Relaxed point defects in Mg2TiO4 (P4122)

Each is one defect in a periodic cell, named by the atoms that it adds and removes. Nearby atoms may have rearranged, and its site needn't be the most stable one. Unless it was free, the lattice is the bulk crystal's, which may come from another functional.

Mg in place of one O atom (Mg33O63Ti16, charge +2), relaxed in r2SCAN:
112
Lattice="5.9777 5.9777 -8.396 5.9777 -5.9777 -8.396 -5.9777 5.9777 -8.396" pbc="T T T"
O 4.392 5.787 -21.054
Ti 3.012 4.503 -20.97
Mg 5.976 4.469 -21.045
O 7.541 3.077 -20.91
Mg 4.463 7.441 -19.955
O 2.875 4.447 -19.063
O 6.11 4.387 -18.976
O 6.132 1.551 -18.915
Ti 7.373 2.973 -18.937
O 8.865 1.539 -18.798
O 2.887 1.575 -18.751
O 2.885 7.494 -18.75
Mg 4.469 4.428 -17.862
O 7.533 2.907 -16.995
Ti 8.977 1.428 -16.874
Mg 5.969 1.51 -16.852
O 1.551 2.892 -16.926
O 1.562 8.821 -16.865
O 1.572 0.171 -16.777
O 4.42 0.16 -16.782
O 7.533 0.204 -16.847
O 10.383 0.166 -16.782
Ti 3.008 1.414 -16.789
Mg -0.004 1.477 -16.768
O 1.573 6.102 -16.796
O 4.401 6.06 -16.758
Ti 2.99 7.341 -16.827
Mg 0.004 7.404 -16.779
O 4.449 2.874 -16.645
Mg 7.5 4.438 -15.757
Mg 1.513 4.449 -15.714
Mg 1.5 10.451 -15.74
Mg 7.432 -0.221 -14.945
O 8.933 1.439 -14.828
O 3.134 1.544 -14.822
O 3.158 7.506 -14.809
Ti -1.428 8.943 -14.762
Mg 4.49 -0.021 -14.714
Mg 10.448 -0.009 -14.721
O 5.94 1.461 -14.729
O -0.2 1.556 -14.702
Ti -1.443 2.99 -14.68
Ti 4.585 2.973 -14.676
O -0.177 4.374 -14.653
Mg 4.544 5.944 -14.693
O -0.203 7.519 -14.703
O -0.203 10.37 -14.715
O 3.144 4.375 -14.568
O 5.87 4.372 -14.645
Mg 1.506 1.479 -13.686
Mg 1.507 7.451 -13.663
Mg 7.492 1.734 -13.483
O -1.605 9.059 -12.774
O 7.529 -0.147 -12.748
O -1.588 3.066 -12.708
O 4.467 3.057 -12.729
Mg 5.971 -1.523 -12.601
Ti 2.999 -1.441 -12.6
O 1.572 -0.191 -12.634
O 4.421 -0.188 -12.647
Mg 0.006 4.476 -12.599
Ti 2.997 4.535 -12.589
O -1.567 5.819 -12.615
O 1.578 5.787 -12.598
O 4.434 5.808 -12.634
O 7.527 -2.909 -12.474
O 1.591 3.063 -12.509
Ti -2.964 4.548 -12.502
Mg 5.971 4.495 -12.534
O 7.519 3.177 -12.336
Mg 4.484 1.469 -11.56
Mg -1.515 7.48 -11.557
Mg 4.475 7.461 -11.566
O 2.899 -1.573 -10.674
Mg 1.461 -0.037 -10.568
Ti 1.4 2.963 -10.551
O -3.071 4.414 -10.555
O 2.884 4.394 -10.64
O 6.122 -4.408 -10.463
Ti 7.373 -3.007 -10.476
O 6.138 -1.564 -10.545
Mg 7.443 0 -10.525
O 0.152 1.534 -10.497
O 6.139 1.557 -10.468
O 0.167 4.372 -10.513
Mg 1.479 5.944 -10.492
O 2.874 1.512 -10.392
Ti 7.364 3.017 -10.397
O 6.117 4.413 -10.422
Mg -4.496 5.971 -10.431
Mg 4.483 -1.552 -9.466
Mg -1.457 4.453 -9.404
Mg 4.413 4.453 -9.403
O 1.56 0.088 -8.488
Mg -0.056 1.332 -8.49
Ti 3.012 1.268 -8.516
O 4.468 0.07 -8.346
O -1.535 2.824 -8.283
O 4.406 2.822 -8.283
O 4.391 -3.099 -8.234
Mg 1.497 3.193 -7.055
O 2.931 1.63 -6.492
O 0.002 1.651 -6.405
Mg 4.455 -0.029 -6.285
Ti -1.478 2.963 -6.332
O -0.035 4.396 -6.339
O -2.835 4.393 -6.22
O 2.958 4.399 -6.245
O 3.06 -1.585 -6.118
Mg 1.501 1.378 -5.104
O -1.532 3.062 -4.377
O 1.563 -0.196 -4.066

Mg in place of one O atom (Mg33O63Ti16, charge +4), loosely relaxed in r2SCAN:
112
Lattice="5.9777 5.9777 -8.396 5.9777 -5.9777 -8.396 -5.9777 5.9777 -8.396" pbc="T T T"
Mg 4.537 6.008 -23.07
O 4.453 3.132 -21.136
Mg 6.01 4.529 -20.988
O 4.434 5.916 -20.967
O 7.512 3.102 -20.803
Mg 3.352 7.611 -20.845
O 3.061 4.513 -19.006
Mg 4.44 6.082 -19.021
Ti 7.429 2.973 -18.852
O 6.061 4.616 -18.886
Mg 1.488 5.974 -18.878
O 6.101 1.622 -18.828
O 3.008 7.472 -18.849
O 2.884 1.567 -18.748
O 8.823 1.59 -18.714
Mg 4.554 4.202 -17.635
O 4.53 6.143 -16.969
O 1.636 8.858 -16.963
O 1.552 2.893 -16.923
O 7.488 2.897 -16.893
O 1.503 0.121 -16.844
O 4.348 0.057 -16.765
O 7.532 0.174 -16.767
Ti 2.957 1.318 -16.761
Mg 5.924 1.409 -16.783
O 1.627 6.157 -16.834
Mg 0.03 7.464 -16.816
Ti 2.998 7.459 -16.763
O 10.366 0.203 -16.735
Ti 8.941 1.445 -16.708
O 4.376 2.72 -16.582
Mg 1.517 4.499 -15.775
O 3.118 7.469 -14.855
O 3.018 1.499 -14.8
Mg 4.432 -0.071 -14.687
O 5.696 1.464 -14.746
O -0.148 1.613 -14.714
O 9.063 1.57 -14.69
Ti -1.337 3.084 -14.723
O 5.796 4.333 -14.704
O -0.098 4.473 -14.666
Mg 4.538 5.943 -14.718
Mg -1.43 6.019 -14.679
O -0.119 7.585 -14.744
Ti -1.354 9.005 -14.706
O -0.125 10.423 -14.677
O 9.094 -1.529 -14.557
Ti 4.502 2.898 -14.647
O 3.089 4.433 -14.579
Mg 7.279 1.447 -13.798
Mg 1.467 1.509 -13.576
Mg 1.52 7.501 -13.63
O -1.519 3.172 -12.763
O 4.422 -2.905 -12.697
O 4.408 3.082 -12.718
Ti 3.003 4.616 -12.694
Mg 5.992 -1.462 -12.553
Ti 8.946 -1.515 -12.645
Ti 2.998 -1.433 -12.576
O 4.414 -0.178 -12.588
O 7.65 -0.073 -12.573
Mg 5.996 4.468 -12.636
Ti -2.922 4.64 -12.616
O 4.422 5.814 -12.624
O -1.524 5.873 -12.603
O 1.595 -0.14 -12.483
O 7.655 2.946 -12.495
Mg 0.024 4.48 -12.541
O 1.582 5.837 -12.539
O 7.583 -2.842 -12.449
O 1.596 3.097 -12.365
Mg 4.471 1.493 -11.523
Mg -1.506 7.526 -11.532
Mg 4.455 7.47 -11.513
O -3.081 4.409 -10.661
O 2.929 -1.616 -10.593
O 6.164 4.387 -10.567
O 2.981 4.535 -10.564
O 6.14 -4.391 -10.474
O 6.193 -1.554 -10.507
O 6.166 1.575 -10.476
Ti 7.413 3.008 -10.53
O 0.223 4.366 -10.476
Mg 1.459 6.05 -10.478
Ti 7.408 -3.02 -10.425
Mg 1.698 -0.108 -10.421
O 2.815 1.576 -10.371
Ti 1.742 3.231 -10.444
Mg -1.489 4.392 -9.472
Mg 4.527 -1.512 -9.439
Mg 4.588 4.535 -9.388
O 1.52 2.869 -8.546
Mg 5.966 -4.487 -8.38
O 1.563 0.184 -8.425
O 4.422 0.178 -8.392
Ti 3.031 1.427 -8.329
O 4.425 2.906 -8.278
O 4.398 -3.078 -8.244
Mg 0.082 1.505 -8.16
O -1.486 2.838 -8.236
Mg -4.441 4.468 -7.352
Mg 1.525 -1.489 -7.319
Mg 1.498 4.469 -7.335
O 3.102 1.582 -6.428
O 3.13 -1.49 -6.172
O -0.146 1.527 -6.22
Ti -1.397 2.977 -6.226
O -0.145 4.382 -6.228
O -2.896 4.357 -6.129
Mg 1.531 1.502 -5.196
O 1.562 -0.181 -4.188
Mg 1.497 -0.003 -2.124

Mg in place of one O atom (Mg33O63Ti16, charge +3, atomic moments summing to 0.5 μB), relaxed in r2SCAN:
112
Lattice="5.9777 5.9777 -8.396 5.9777 -5.9777 -8.396 -5.9777 5.9777 -8.396" pbc="T T T"
O 4.398 5.795 -21.056
Ti 3.01 4.529 -20.965
Mg 5.981 4.485 -21.038
O 7.543 3.094 -20.912
Mg 4.473 7.444 -19.943
O 2.872 4.44 -19.071
O 6.111 4.398 -18.972
O 6.132 1.555 -18.926
Ti 7.368 2.976 -18.941
O 8.863 1.545 -18.812
O 2.885 1.571 -18.762
O 2.887 7.481 -18.742
Mg 4.465 4.426 -17.865
O 7.533 2.914 -17.001
O 7.531 0.207 -16.872
Ti 8.977 1.431 -16.889
Mg 5.97 1.513 -16.866
O 1.549 2.892 -16.946
O 1.565 8.811 -16.856
O 1.573 0.173 -16.777
O 4.423 0.161 -16.79
O 10.38 0.164 -16.797
Ti 3.013 1.412 -16.799
Mg -0.006 1.476 -16.782
O 1.568 6.097 -16.79
O 4.397 6.053 -16.754
Ti 2.985 7.332 -16.829
Mg 0.015 7.41 -16.769
O 4.449 2.877 -16.645
Mg 7.499 4.445 -15.76
Mg 1.511 4.439 -15.719
Mg 7.435 -0.218 -14.98
O 8.933 1.438 -14.844
O 3.137 1.55 -14.83
O 3.165 7.509 -14.803
Mg 4.493 -0.015 -14.716
Mg 10.444 -0.006 -14.733
O 5.941 1.47 -14.734
O -0.205 1.555 -14.718
Ti -1.449 2.987 -14.689
Ti 4.6 2.96 -14.686
O -0.183 4.378 -14.662
Mg 4.563 5.951 -14.706
O -0.214 7.518 -14.706
Ti -1.418 8.958 -14.735
O -0.199 10.371 -14.723
O 3.138 4.386 -14.562
O 5.87 4.373 -14.639
Mg 1.5 1.454 -13.728
Mg 1.505 7.464 -13.663
Mg 7.505 1.727 -13.494
O -1.599 9.064 -12.781
O 7.533 -0.145 -12.747
O -1.584 3.059 -12.71
O 4.449 3.066 -12.73
Mg 5.965 -1.51 -12.601
Ti 2.999 -1.425 -12.587
O 1.573 -0.174 -12.624
O 4.419 -0.172 -12.645
Mg -0.009 4.502 -12.619
Ti 3.034 4.582 -12.627
O -1.579 5.819 -12.606
O 1.582 5.789 -12.606
O 4.448 5.82 -12.635
O 7.528 -2.911 -12.527
O 1.545 3.049 -12.54
Ti -2.959 4.519 -12.487
Mg 5.976 4.469 -12.527
O 7.52 3.152 -12.325
Mg 4.487 1.481 -11.554
Mg -1.517 7.485 -11.56
O 2.9 -1.554 -10.669
Ti 1.425 2.959 -10.695
O 2.873 4.362 -10.658
O 6.14 -1.572 -10.556
O 6.128 -4.413 -10.482
Ti 7.378 -3.017 -10.487
Mg 1.463 -0.033 -10.545
Mg 7.436 -0.006 -10.519
O 0.171 1.547 -10.471
O -3.067 4.393 -10.544
O 0.183 4.352 -10.531
Mg 1.478 5.942 -10.502
O 6.13 1.547 -10.447
O 2.869 1.55 -10.356
Ti 7.364 3.006 -10.392
O 6.114 4.396 -10.415
Mg -4.497 5.955 -10.422
Mg 4.489 -1.57 -9.48
Mg -1.442 4.449 -9.407
Mg 4.408 4.451 -9.41
O 1.561 0.135 -8.466
Mg -0.078 1.329 -8.48
Ti 3.064 1.263 -8.478
O 4.445 0.061 -8.339
O -1.52 2.82 -8.281
O 4.367 2.814 -8.282
O 4.391 -3.1 -8.243
Mg -4.473 4.473 -7.355
Mg 1.477 3.154 -6.765
O 2.909 1.629 -6.484
O 0.022 1.66 -6.397
Mg 4.453 -0.037 -6.256
Ti -1.509 2.977 -6.332
O -0.037 4.411 -6.33
O -2.835 4.402 -6.225
O 2.965 4.408 -6.245
O 3.056 -1.587 -6.113
Mg 1.49 1.311 -5.057
O -1.535 3.076 -4.381
O 1.558 -0.241 -4.039
Mg -1.502 1.507 -3.172

Mg in place of one Ti atom (Mg33O64Ti15, charge -1, atomic moments summing to 0.8 μB), loosely relaxed in r2SCAN:
112
Lattice="5.9777 5.9777 -8.396 5.9777 -5.9777 -8.396 -5.9777 5.9777 -8.396" pbc="T T T"
Mg 4.495 5.977 -23.089
Mg 5.971 4.497 -20.994
O 4.416 5.82 -21.026
O 7.525 3.082 -20.853
Mg 4.47 7.469 -19.947
O 2.898 4.445 -19.042
O 6.12 1.564 -18.871
Ti 7.389 2.984 -18.896
O 6.137 4.413 -18.919
O 2.843 1.592 -18.843
O 8.863 1.553 -18.756
O 2.889 7.523 -18.758
Mg 4.476 4.476 -17.847
O 1.48 2.954 -16.955
O 7.541 2.885 -16.929
O 1.557 8.85 -16.935
O 1.551 0.076 -16.846
O 7.53 0.156 -16.818
O 10.401 0.156 -16.77
Ti 8.966 1.431 -16.794
Mg 0.032 1.499 -16.791
Mg 5.943 1.499 -16.797
Mg 2.988 1.573 -16.795
O 1.56 6.132 -16.816
O 4.416 6.132 -16.772
Ti 2.988 7.38 -16.793
O 4.423 0.077 -16.742
O 4.496 2.954 -16.633
Mg 1.501 4.476 -15.74
Mg 7.455 4.468 -15.729
Mg 1.512 10.423 -15.743
O 9.068 1.554 -14.832
O 3.087 7.524 -14.829
Mg 4.451 0.016 -14.701
O -0.145 1.564 -14.717
O 3.132 1.591 -14.747
O 5.83 1.555 -14.721
Ti -1.413 2.985 -14.691
Ti 4.523 2.958 -14.727
O -0.161 4.413 -14.668
Mg -1.485 5.976 -14.695
Mg 4.505 5.966 -14.689
O -0.155 7.54 -14.721
Ti -1.419 8.97 -14.692
O -0.151 10.385 -14.677
O 3.08 -1.571 -14.55
O 9.076 -1.556 -14.581
O 5.827 4.426 -14.637
O 3.079 4.446 -14.547
Mg 7.478 1.508 -13.656
Mg 1.529 1.506 -13.648
Mg 1.505 7.469 -13.641
O -1.549 3.082 -12.734
O 4.42 3.125 -12.689
O -1.549 9.065 -12.743
Mg 5.977 -1.485 -12.588
Ti 2.994 -1.42 -12.592
Ti 8.943 -1.426 -12.598
O 1.564 -0.162 -12.572
O 4.403 -0.163 -12.609
O 7.546 -0.143 -12.589
Mg 0.005 4.497 -12.594
Mg 5.977 4.493 -12.604
Ti 3.012 4.551 -12.595
O -1.565 5.817 -12.621
O 1.56 5.82 -12.562
O 4.408 5.835 -12.603
O 7.535 -2.853 -12.502
O 7.54 3.082 -12.463
O 1.548 3.087 -12.449
Mg 4.468 1.512 -11.56
Mg -1.531 7.483 -11.544
O 2.885 -1.563 -10.626
O 6.128 -1.552 -10.554
O -3.082 4.406 -10.643
O 2.878 4.421 -10.612
O 6.123 -4.422 -10.471
Ti 7.431 -3.021 -10.465
Mg 1.484 -0.002 -10.498
Mg 7.45 -0.013 -10.503
O 0.153 1.561 -10.471
O 6.128 1.565 -10.48
Ti 1.417 2.991 -10.499
Ti 7.395 2.983 -10.506
O 0.151 4.407 -10.515
O 6.147 4.411 -10.518
Mg -4.453 5.994 -10.491
Mg 1.48 5.977 -10.499
O 2.886 1.547 -10.361
Mg 4.499 -1.51 -9.464
Mg 4.482 4.476 -9.453
Mg -1.514 4.446 -9.449
O 1.551 2.882 -8.526
O 1.566 0.15 -8.42
O 4.41 0.15 -8.377
Ti 2.988 1.413 -8.398
Mg -0.001 1.479 -8.393
Mg 5.977 1.478 -8.402
O 4.412 -3.092 -8.263
O -1.559 2.873 -8.257
O 4.424 2.883 -8.27
Mg 1.494 4.475 -7.343
O 3.09 1.548 -6.435
O -0.152 1.565 -6.316
Ti -1.418 2.983 -6.29
O -0.171 4.411 -6.276
O 3.091 -1.561 -6.171
Mg 1.509 1.512 -5.235
O -1.563 3.081 -4.332
Ti 2.983 -1.42 -4.205
O 1.574 -0.164 -4.187
Mg -1.502 1.508 -3.139

Ti in place of one O atom (Mg32O63Ti17, charge +2, atomic moments summing to 1.7 μB), loosely relaxed in r2SCAN:
112
Lattice="5.9777 5.9777 -8.396 5.9777 -5.9777 -8.396 -5.9777 5.9777 -8.396" pbc="T T T"
Mg 5.937 4.467 -21.016
O 4.361 5.788 -21.045
O 7.464 3.04 -20.851
Mg 4.468 7.442 -19.95
O 2.851 4.447 -19.072
O 6.104 1.512 -18.857
Ti 7.343 2.959 -18.925
O 6.076 4.359 -18.916
Ti 1.522 8.96 -18.885
O 8.829 1.501 -18.752
O 2.899 1.583 -18.757
O 2.888 7.509 -18.781
Mg 4.424 4.425 -17.841
O 7.511 2.814 -16.915
O 1.55 2.877 -16.934
O 1.55 8.861 -16.944
O 7.532 0.011 -16.775
O 10.296 0.031 -16.793
O 1.556 0.14 -16.822
O 4.382 0.13 -16.756
Ti 2.981 1.393 -16.793
Mg 5.943 1.443 -16.809
Ti 8.979 1.493 -16.822
O 1.553 6.112 -16.84
O 4.366 6.067 -16.752
Ti 2.971 7.346 -16.764
O 4.428 2.853 -16.624
Mg 7.489 4.431 -15.747
Mg 1.539 4.455 -15.747
Mg 1.467 10.43 -15.744
Mg 7.226 -0.436 -14.84
O 3.094 1.537 -14.816
O 8.987 1.475 -14.839
O 3.062 7.482 -14.828
O -0.16 7.558 -14.784
Mg 4.373 -0.037 -14.666
Mg 10.457 -0.009 -14.698
O 5.901 1.399 -14.716
O -0.181 1.526 -14.749
Ti -1.404 2.984 -14.657
Ti 4.564 2.953 -14.669
O 5.852 4.342 -14.66
O -0.137 4.368 -14.699
Mg 4.492 5.936 -14.666
Mg -1.45 5.965 -14.745
Ti -1.454 8.938 -14.725
O -0.213 10.374 -14.694
O 3.017 -1.599 -14.538
O 3.139 4.365 -14.539
Mg 1.486 1.447 -13.671
Mg 1.475 7.444 -13.656
Mg 7.495 1.697 -13.54
O 7.476 -0.168 -12.766
O -1.516 3.052 -12.754
O -1.616 9.042 -12.761
O 4.464 3.055 -12.705
O -1.488 5.822 -12.671
Ti 2.937 -1.457 -12.59
Ti 8.953 -1.486 -12.592
O 1.506 -0.196 -12.567
O 4.338 -0.196 -12.581
Mg 0.039 4.474 -12.613
Ti 3.011 4.495 -12.553
Mg 6.043 4.522 -12.62
Ti -2.941 4.617 -12.595
O 1.607 5.779 -12.572
O 4.442 5.772 -12.591
O 7.499 -2.893 -12.46
Mg 5.886 -1.542 -12.541
O 1.613 3.065 -12.531
O 7.605 3.189 -12.445
Mg 4.447 7.446 -11.554
Mg -1.512 7.454 -11.563
Mg 4.457 1.464 -11.525
O -2.992 4.438 -10.65
O 2.83 -1.616 -10.606
Ti 1.381 2.883 -10.59
O 6.306 4.462 -10.61
O 6.117 -4.433 -10.469
Ti 7.362 -3.01 -10.487
O 6.119 -1.569 -10.526
Mg 1.428 -0.06 -10.5
Mg 7.432 0.006 -10.535
O 6.158 1.608 -10.524
O 0.177 4.356 -10.527
O 2.916 4.411 -10.489
Mg -4.413 6.007 -10.524
Mg 1.442 5.956 -10.527
O 0.11 1.515 -10.417
O 2.832 1.485 -10.385
Mg 4.743 4.547 -9.655
Mg 4.461 -1.527 -9.466
Mg -1.443 4.439 -9.412
Mg 5.974 -4.537 -8.401
O 1.511 0.132 -8.411
O 4.474 0.147 -8.425
Ti 2.957 1.309 -8.436
Mg -0.083 1.396 -8.38
Mg 5.983 1.483 -8.448
O 4.319 3.015 -8.366
Ti 2.619 4.214 -8.367
O 4.395 -3.158 -8.297
O -1.569 2.841 -8.251
O 3.095 1.535 -6.48
O -0.182 1.538 -6.323
Ti -1.448 2.957 -6.293
O 2.957 4.427 -6.28
O 3.124 -1.589 -6.194
O -0.271 4.402 -6.207
Mg 1.505 1.544 -5.306
O -1.625 3.046 -4.317
O 1.648 -0.105 -4.214

Ti in place of one O atom (Mg32O63Ti17, charge +4), loosely relaxed in r2SCAN:
112
Lattice="5.9777 5.9777 -8.396 5.9777 -5.9777 -8.396 -5.9777 5.9777 -8.396" pbc="T T T"
Mg 4.513 5.973 -23.089
O 5.831 4.435 -23.013
O 4.43 3.163 -21.054
Mg 6.008 4.487 -20.953
O 7.571 3.15 -20.854
O 4.532 6.04 -20.885
Mg 3.148 7.463 -20.549
O 2.871 4.443 -19.022
O 6.194 1.575 -18.906
Ti 7.421 3.008 -18.863
O 6.196 4.433 -18.881
O 2.868 1.574 -18.829
Mg 1.438 5.973 -18.807
O 8.919 1.543 -18.738
O 2.811 7.535 -18.67
Mg 4.491 4.527 -17.884
O 4.448 0.121 -16.884
Ti 3.067 1.363 -16.913
Mg 6.001 1.46 -16.864
O 1.546 2.898 -16.926
O 7.602 2.873 -16.916
O 1.521 8.883 -16.869
O 7.598 0.134 -16.812
O 1.595 0.156 -16.827
Ti 8.987 1.379 -16.813
Mg 0.053 1.456 -16.769
O 4.449 2.903 -16.754
O 1.551 6.134 -16.75
O 4.431 6.146 -16.752
Ti 2.987 7.361 -16.76
O 10.444 0.162 -16.734
Mg -0.009 7.445 -16.726
Mg 1.493 4.475 -15.711
O 3.221 1.534 -14.989
O 5.779 1.55 -14.859
Mg 4.51 -0.014 -14.751
Ti -1.414 3.027 -14.751
Ti 4.575 3.02 -14.825
O 3.114 7.557 -14.799
O 9.118 1.548 -14.747
O 5.86 4.395 -14.674
Mg 4.517 5.981 -14.686
Ti -1.393 8.992 -14.689
O -0.153 4.404 -14.606
O 3.102 4.394 -14.584
Mg -1.466 5.985 -14.619
O -0.166 7.564 -14.646
O 3.089 -1.528 -14.526
O 9.092 -1.513 -14.504
O -0.062 1.577 -14.538
Mg 7.339 1.503 -13.865
Mg 1.831 1.53 -13.813
Mg 1.524 7.487 -13.618
O 4.387 3.044 -12.786
O 4.442 -2.851 -12.684
Ti 8.916 -1.566 -12.561
Ti 3.122 -1.544 -12.58
Mg 6.006 -1.378 -12.598
O 4.373 -0.115 -12.634
O -1.444 2.898 -12.594
Mg 5.985 4.398 -12.614
Ti 3.06 4.557 -12.631
O -1.561 5.773 -12.56
O 1.604 5.779 -12.584
O 4.433 5.795 -12.635
O 7.533 -2.813 -12.497
O 7.686 0.006 -12.545
O 1.321 0.121 -12.478
O 7.658 2.942 -12.457
Mg 0.028 4.502 -12.549
Ti -3.024 4.59 -12.53
O 1.386 2.898 -12.439
Ti -0.142 1.469 -12.282
Mg 4.468 1.518 -11.52
Mg -1.468 7.481 -11.539
O 2.957 4.403 -10.676
O 2.936 -1.545 -10.632
O -3.123 4.408 -10.62
O 6.115 4.409 -10.556
O 6.146 -4.395 -10.481
O 6.13 -1.54 -10.539
O 0.215 4.39 -10.497
Mg 1.521 5.984 -10.528
Ti 7.375 -2.968 -10.406
Mg 1.627 -0.043 -10.421
O 6.095 1.577 -10.408
Ti 7.339 2.997 -10.36
Ti 1.556 3.069 -10.39
O 2.901 1.56 -10.289
Mg -1.483 4.406 -9.511
Mg 4.507 -1.5 -9.429
Mg 4.506 4.479 -9.422
O 1.494 2.847 -8.505
O 1.564 0.153 -8.388
O 4.407 0.132 -8.304
Mg 0.015 1.45 -8.284
Ti 3.014 1.386 -8.321
O 4.5 -3.1 -8.22
O -1.529 2.88 -8.25
O 4.406 2.904 -8.211
Mg 1.546 -1.518 -7.33
Mg -4.47 4.498 -7.312
Mg 1.519 4.459 -7.318
O 3.094 1.568 -6.371
Ti -1.406 3.003 -6.357
O -0.162 1.584 -6.259
O -0.142 4.433 -6.25
O 3.137 -1.615 -6.101
Mg 1.497 1.505 -5.217
O 1.555 -0.198 -4.183
Mg -1.472 1.481 -3.149
Mg 1.451 0.002 -2.1

Ti in place of one O atom (Mg32O63Ti17, charge +6), loosely relaxed in r2SCAN:
112
Lattice="5.9777 5.9777 -8.396 5.9777 -5.9777 -8.396 -5.9777 5.9777 -8.396" pbc="T T T"
O 4.414 3.148 -21.099
O 4.603 6.073 -21.067
Mg 5.976 4.491 -20.969
O 7.543 3.157 -20.885
Mg 3.261 7.455 -20.511
O 2.909 4.444 -19.051
O 6.126 1.581 -18.914
Ti 7.366 2.991 -18.863
O 6.167 4.453 -18.911
O 2.847 1.582 -18.786
O 8.843 1.552 -18.786
Mg 1.514 5.958 -18.777
Ti 1.462 8.986 -18.704
O 2.897 7.538 -18.638
Mg 4.488 4.536 -17.872
Ti 8.922 1.378 -16.855
Mg 5.939 1.455 -16.859
O 1.519 2.897 -16.929
O 7.529 2.88 -16.94
O 1.54 0.148 -16.84
O 4.383 0.142 -16.83
O 7.53 0.135 -16.846
O 10.381 0.17 -16.804
Ti 2.957 1.369 -16.816
O 1.588 8.893 -16.83
O 4.412 2.924 -16.712
O 1.615 6.119 -16.711
O 4.496 6.155 -16.727
Ti 3.032 7.349 -16.724
Mg 0.041 7.431 -16.7
Mg 7.445 4.476 -15.756
Mg 1.485 4.433 -15.688
O 3.107 1.573 -14.888
Ti 4.546 3.001 -14.85
Mg 10.366 -0.063 -14.81
Mg 4.482 -0.012 -14.764
O 5.749 1.557 -14.819
O 9.06 1.561 -14.837
O 3.15 7.558 -14.763
O -0.166 1.514 -14.729
Mg 4.566 5.994 -14.666
O -0.175 7.554 -14.663
Ti -1.394 8.993 -14.695
O -0.182 10.405 -14.671
O 5.827 -1.508 -14.609
O -0.194 4.375 -14.648
O 3.109 4.448 -14.552
O 5.838 4.369 -14.61
Mg -1.461 5.99 -14.626
O 9.054 -1.561 -14.544
O 3.102 -1.543 -14.512
Mg 7.347 1.515 -13.843
Mg 1.513 7.477 -13.637
Ti -0.021 1.433 -12.959
Mg 2.748 1.475 -12.986
O 4.454 -2.819 -12.653
O -1.391 2.85 -12.736
O 4.241 2.962 -12.693
Ti 3.081 4.636 -12.683
Ti 3.081 -1.605 -12.575
Ti 8.891 -1.572 -12.584
Mg 5.993 -1.332 -12.577
O 4.237 0.011 -12.607
Mg 6.002 4.354 -12.579
Mg -0.006 4.451 -12.573
O -1.569 5.759 -12.579
O 1.577 5.751 -12.582
O 4.46 5.797 -12.596
O 7.525 -2.808 -12.497
O 7.726 0.016 -12.542
O 1.337 0.118 -12.484
Ti -3.035 4.59 -12.519
O 1.329 2.803 -12.358
O 7.708 2.936 -12.439
Mg -1.527 7.48 -11.541
Mg 4.632 1.509 -11.308
O 2.925 -1.584 -10.64
O -3.084 4.416 -10.616
O 2.948 4.461 -10.611
O 6.138 -4.384 -10.495
O 6.153 -1.507 -10.549
O 0.206 4.335 -10.513
O 6.147 4.365 -10.546
Mg 1.444 6.018 -10.546
Ti 7.384 -2.975 -10.413
Mg 1.642 -0.123 -10.425
O 2.81 1.553 -10.42
Ti 1.686 3.192 -10.395
O 6.223 1.554 -10.326
Mg 4.517 -1.501 -9.471
Mg -1.475 4.436 -9.463
Mg 4.562 4.481 -9.404
O 1.5 2.854 -8.553
Mg 5.974 -4.512 -8.42
O 4.401 0.143 -8.36
O 1.534 0.172 -8.445
O 4.434 -3.092 -8.293
Ti 3.025 1.385 -8.3
O 4.386 2.869 -8.257
Mg 0.052 1.474 -8.172
O -1.466 2.888 -8.22
Mg -4.462 4.532 -7.282
Mg 1.476 4.472 -7.328
Ti 4.409 -2.869 -6.45
O 3.067 1.529 -6.411
Ti -1.399 3.023 -6.334
O -0.139 1.6 -6.207
O 3.077 -1.571 -6.147
Mg 1.506 1.5 -5.182
O 1.555 -0.208 -4.163
Mg -1.489 1.508 -3.125
Mg 1.449 0.011 -2.095
